Relaxed crystal structures

Pd2CdPb (Fm-3m), relaxed in r2SCAN:
{"group": "Fm-3m", "cell": {"a": 6.664}, "sites": [["Pb", "4a", 0, 0, 0], ["Pd", "8c", 0.25, 0.25, 0.25], ["Cd", "4b", 0.5, 0.5, 0.5]]}

ThAu2Cd (Fm-3m), relaxed in r2SCAN:
{"group": "Fm-3m", "cell": {"a": 7.113}, "sites": [["Th", "4a", 0, 0, 0], ["Au", "8c", 0.25, 0.25, 0.25], ["Cd", "4b", 0.5, 0.5, 0.5]]}

PdHgCd2 (Fm-3m), relaxed in r2SCAN:
{"group": "Fm-3m", "cell": {"a": 6.715}, "sites": [["Pd", "4a", 0, 0, 0], ["Cd", "8c", 0.25, 0.25, 0.25], ["Hg", "4b", 0.5, 0.5, 0.5]]}
